Relaxed structures: I41md TaAs(001) on I4/mmm La2O2Te(103)

13 cells of TaAs(001) on 4 of La2O2Te(103), with [1-30] along [33-1]; the film is strained by +0.9% and −4.6% in the plane and +2.0% along its normal. The learned potential PET-MAD placed the film on the substrate, for up to three pairs of terminations. DFT then relaxed up to 6 Å on each side of the interface, with the rest of the substrate held and the rest of the film rigid, and the same atoms of each slab alone.

The interface (52 As, 56 La, 56 O, 52 Ta and 28 Te atoms), relaxed in r2SCAN+rVV10:
244
Lattice="-6.1695 8.9872 0 -10.2825 -8.9872 0 0 0 44.8" pbc="T T F"
O -12.338 -4.941 6.854
O -8.225 -4.941 6.854
O -10.281 4.047 6.854
O -6.168 4.047 6.854
Te -12.346 -1.058 7.52
Te -8.233 -1.058 7.52
Te -4.12 -1.058 7.52
La -14.398 1.771 7.524
La -10.285 1.771 7.524
La -6.172 1.771 7.524
La -2.059 1.771 7.524
Te -6.176 7.929 7.52
La -10.288 -4.082 7.554
La -6.175 -4.082 7.554
La -8.232 4.905 7.554
La -4.119 4.905 7.554
O -10.283 -6.317 8.269
O -12.34 2.67 8.269
O -8.227 2.67 8.269
O -4.114 2.67 8.269
O -14.395 1.33 9.782
O -10.282 1.33 9.782
O -6.169 1.33 9.782
O -2.056 1.33 9.782
La -14.398 -0.989 10.389
La -10.285 -0.989 10.389
La -6.172 -0.989 10.389
La -2.059 -0.989 10.389
Te -12.339 -3.889 10.464
Te -8.226 -3.889 10.464
Te -10.282 5.098 10.464
Te -6.169 5.098 10.464
La -10.284 -6.815 10.62
La -12.34 2.172 10.62
La -8.227 2.172 10.62
La -4.114 2.172 10.62
O -12.339 -0.086 11.246
O -8.226 -0.086 11.246
O -4.113 -0.086 11.246
O -6.17 8.901 11.246
O -14.396 -1.481 12.725
O -10.283 -1.481 12.725
O -6.169 -1.481 12.725
O -2.057 -1.481 12.725
La -10.282 -3.762 13.399
La -6.169 -3.762 13.399
La -8.226 5.225 13.399
La -4.113 5.225 13.399
Te -8.226 -6.681 13.472
La -12.339 -0.612 13.545
La -8.226 -0.612 13.545
La -4.113 -0.612 13.545
Te -10.282 2.307 13.472
Te -6.169 2.307 13.472
Te -2.057 2.307 13.472
La -6.169 8.375 13.545
O -12.339 -2.893 14.22
O -8.226 -2.893 14.22
O -4.113 -2.893 14.22
O -6.169 6.094 14.22
O -10.282 -4.305 15.715
O -6.169 -4.305 15.715
O -8.226 4.683 15.715
O -4.113 4.683 15.715
La -10.282 -6.586 16.39
La -12.339 2.402 16.39
La -8.226 2.402 16.39
La -4.113 2.402 16.39
La -12.339 -3.435 16.536
La -8.226 -3.435 16.536
La -4.113 -3.435 16.536
Te -14.396 -0.517 16.463
Te -10.282 -0.517 16.463
Te -6.169 -0.517 16.463
Te -2.057 -0.517 16.463
La -6.169 5.552 16.536
O -12.339 -5.716 17.211
O -8.226 -5.716 17.211
O -10.282 3.271 17.211
O -6.169 3.271 17.211
O -10.282 -7.128 18.706
O -12.339 1.859 18.706
O -8.226 1.859 18.706
O -4.113 1.859 18.706
La -12.339 -0.422 19.381
La -8.226 -0.422 19.381
La -4.113 -0.422 19.381
La -6.169 8.565 19.381
La -8.226 -6.259 19.527
Te -10.282 -3.34 19.454
Te -6.169 -3.34 19.454
La -10.282 2.728 19.527
La -6.169 2.728 19.527
La -2.057 2.728 19.527
Te -8.226 5.647 19.454
Te -4.113 5.647 19.454
O -14.396 0.447 20.202
O -10.283 0.447 20.202
O -6.169 0.447 20.202
O -2.057 0.447 20.202
O -12.353 -0.939 21.727
O -8.239 -0.907 21.719
O -4.107 -0.906 21.693
O -6.149 8.055 21.694
La -4.111 -3.207 22.319
La -6.154 5.726 22.327
La -8.231 -3.195 22.404
Te -12.34 2.835 22.414
Te -8.235 2.788 22.441
Te -10.263 -6.175 22.487
La -12.344 -3.242 22.458
La -14.405 -0.099 22.547
La -10.306 -0.069 22.522
La -2.035 -0.071 22.504
La -6.161 -0.042 22.494
Te -4.095 2.769 22.476
O -6.151 -2.277 23.139
O -8.2 6.66 23.075
O -14.415 -2.362 23.206
O -10.307 -2.301 23.218
O -6.247 5.028 24.544
O -10.195 5.247 24.562
O -12.355 -3.804 24.744
O -8.168 -3.652 24.657
La -10.246 3.012 25.203
La -8.076 -5.884 25.309
La -6.328 2.792 25.375
La -1.99 2.866 25.395
La -8.172 6.134 25.42
La -6.093 -2.664 25.514
La -4.238 5.827 25.55
La -10.308 -2.86 25.606
Te -12.346 0.283 25.723
Te -6.196 8.938 25.696
Te -8.322 0.054 25.845
Te -4.04 -0.088 25.891
O -4.196 3.365 26.039
O -10.21 -5.228 26.109
O -5.95 -4.963 26.124
O -8.198 3.737 26.541
Ta -4.354 3.025 28.034
Ta -9.97 -5.431 28.087
Ta -5.562 -4.742 28.081
Ta -10.83 -0.52 28.12
Ta -6.277 0.153 28.091
Ta -1.757 0.757 28.093
Ta -8.937 2.34 28.091
Ta -3.6 -1.807 28.234
Ta -15.413 -1.214 28.195
Ta -13.642 1.556 28.238
Ta -7.19 4.891 28.203
Ta -8.202 -2.425 28.295
Ta -12.839 -3.197 28.397
As -12.329 -5.726 28.995
As -10.474 -2.983 29.042
As -9.758 -7.815 29.122
As -5.87 -2.279 29.064
As -13.142 -0.803 29.145
As -11.261 1.919 29.067
As -6.617 2.548 29.09
As -9.48 4.716 29.135
As -4.885 5.329 29.064
As -7.45 7.347 29.076
As -7.782 -4.95 29.153
As -8.573 -0.055 29.168
As -4.026 0.609 29.154
Ta -2.653 -0.526 31.048
Ta -3.429 4.336 31.026
Ta -11.068 -6.745 31.053
Ta -9.148 -3.947 31.078
Ta -4.577 -3.258 31.087
Ta -11.827 -1.916 31.068
Ta -7.238 -1.216 31.065
Ta -14.531 0.186 31.089
Ta -9.959 0.89 31.085
Ta -5.369 1.568 31.096
Ta -12.629 2.919 31.077
Ta -8.03 3.625 31.051
Ta -6.143 6.402 31.079
As -8.77 -6.381 32.092
As -11.438 -4.328 32.096
As -6.855 -3.629 32.107
As -14.125 -2.25 32.097
As -9.537 -1.547 32.096
As -4.946 -0.856 32.099
As -0.374 -0.169 32.101
As -12.235 0.515 32.109
As -7.66 1.215 32.107
As -3.062 1.909 32.09
As -10.336 3.302 32.094
As -5.734 3.985 32.088
As -8.433 6.047 32.095
Ta -9.702 -7.773 34.068
Ta -12.391 -5.699 34.068
Ta -7.803 -5.008 34.068
Ta -10.493 -2.934 34.068
Ta -5.905 -2.242 34.068
Ta -13.182 -0.86 34.068
Ta -8.594 -0.168 34.068
Ta -4.007 0.523 34.068
Ta -11.284 1.906 34.068
Ta -6.696 2.597 34.068
Ta -9.385 4.671 34.068
Ta -4.798 5.362 34.068
Ta -7.487 7.436 34.068
As -10.097 -5.353 35.084
As -5.51 -4.662 35.084
As -12.787 -3.279 35.084
As -8.199 -2.588 35.084
As -3.612 -1.897 35.084
As -15.476 -1.205 35.084
As -10.889 -0.514 35.084
As -6.301 0.177 35.084
As -1.713 0.869 35.084
As -13.578 1.56 35.084
As -8.99 2.251 35.084
As -4.403 2.943 35.084
As -7.092 5.016 35.084
Ta -8.757 -6.395 37.085
Ta -11.446 -4.321 37.085
Ta -6.858 -3.63 37.085
Ta -14.135 -2.247 37.085
Ta -9.547 -1.556 37.085
Ta -4.96 -0.865 37.085
Ta -0.372 -0.173 37.085
Ta -12.237 0.518 37.085
Ta -7.649 1.209 37.085
Ta -3.062 1.901 37.085
Ta -10.338 3.283 37.085
Ta -5.751 3.975 37.085
Ta -8.44 6.049 37.085
As -11.051 -6.74 38.089
As -9.153 -3.975 38.089
As -4.565 -3.283 38.089
As -11.842 -1.901 38.089
As -7.255 -1.209 38.089
As -2.667 -0.518 38.089
As -14.531 0.173 38.089
As -9.944 0.865 38.089
As -5.356 1.556 38.089
As -12.633 2.939 38.089
As -8.046 3.63 38.089
As -3.458 4.321 38.089
As -6.147 6.395 38.089

The strained slab of I41md TaAs(001) alone (52 As and 52 Ta atoms), relaxed in r2SCAN+rVV10:
104
Lattice="-6.1695 8.9872 0 -10.2825 -8.9872 0 0 0 23.04" pbc="T T F"
Ta -9.946 -5.392 6.474
Ta -12.79 -3.2 6.488
Ta -8.289 -2.416 6.523
Ta -3.661 -1.593 6.502
Ta -15.592 -1.099 6.496
Ta -10.807 -0.672 6.492
Ta -6.196 0.079 6.53
Ta -1.626 0.719 6.468
Ta -13.662 1.812 6.463
Ta -9.075 2.478 6.52
Ta -4.5 3.172 6.476
Ta -11.616 4.131 6.504
Ta -6.983 4.932 6.501
As -12.363 -5.681 7.228
As -5.912 -2.325 7.335
As -13.204 -0.757 7.272
As -9.363 4.866 7.341
As -10.509 -3.015 7.44
As -8.57 -0.005 7.362
As -3.957 0.749 7.413
As -11.317 1.783 7.396
As -6.717 2.539 7.395
As -7.52 7.371 7.449
As -9.696 -7.731 7.487
As -7.757 -4.84 7.458
As -4.775 5.513 7.452
Ta -11.061 -6.676 9.345
Ta -4.554 -3.228 9.342
Ta -11.844 -1.847 9.324
Ta -7.245 -1.161 9.321
Ta -8.037 3.697 9.332
Ta -3.429 4.372 9.321
Ta -9.137 -3.917 9.401
Ta -2.664 -0.449 9.37
Ta -14.504 0.221 9.36
Ta -9.931 0.916 9.364
Ta -5.349 1.614 9.376
Ta -12.614 2.975 9.368
Ta -6.143 6.445 9.4
As -8.75 -6.342 10.391
As -11.449 -4.266 10.39
As -6.835 -3.575 10.401
As -14.111 -2.194 10.39
As -9.542 -1.495 10.377
As -4.963 -0.81 10.376
As -0.363 -0.114 10.392
As -12.222 0.558 10.395
As -7.642 1.264 10.394
As -3.052 1.971 10.394
As -10.32 3.339 10.375
As -5.734 4.025 10.381
As -8.445 6.107 10.403
Ta -9.696 -7.722 12.358
Ta -12.385 -5.648 12.358
Ta -7.798 -4.957 12.358
Ta -10.487 -2.883 12.358
Ta -5.899 -2.192 12.358
Ta -13.176 -0.809 12.358
Ta -8.589 -0.118 12.358
Ta -4.001 0.574 12.358
Ta -11.278 1.956 12.358
Ta -6.69 2.648 12.358
Ta -9.379 4.722 12.358
Ta -4.792 5.413 12.358
Ta -7.481 7.487 12.358
As -10.092 -5.303 13.375
As -5.504 -4.611 13.375
As -12.781 -3.229 13.375
As -8.194 -2.537 13.375
As -3.606 -1.846 13.375
As -15.47 -1.155 13.375
As -10.883 -0.463 13.375
As -6.295 0.228 13.375
As -1.708 0.919 13.375
As -13.572 1.611 13.375
As -8.985 2.302 13.375
As -4.397 2.993 13.375
As -7.086 5.067 13.375
Ta -8.751 -6.345 15.375
Ta -11.44 -4.27 15.375
Ta -6.853 -3.579 15.375
Ta -14.129 -2.196 15.375
Ta -9.542 -1.505 15.375
Ta -4.954 -0.814 15.375
Ta -0.367 -0.123 15.375
Ta -12.231 0.569 15.375
Ta -7.643 1.26 15.375
Ta -3.056 1.952 15.375
Ta -10.333 3.334 15.375
Ta -5.745 4.025 15.375
Ta -8.434 6.099 15.375
As -11.046 -6.689 16.38
As -9.147 -3.924 16.38
As -4.56 -3.233 16.38
As -11.837 -1.85 16.38
As -7.249 -1.159 16.38
As -2.661 -0.467 16.38
As -14.526 0.224 16.38
As -9.938 0.915 16.38
As -5.351 1.607 16.38
As -12.627 2.989 16.38
As -8.04 3.681 16.38
As -3.452 4.372 16.38
As -6.142 6.446 16.38
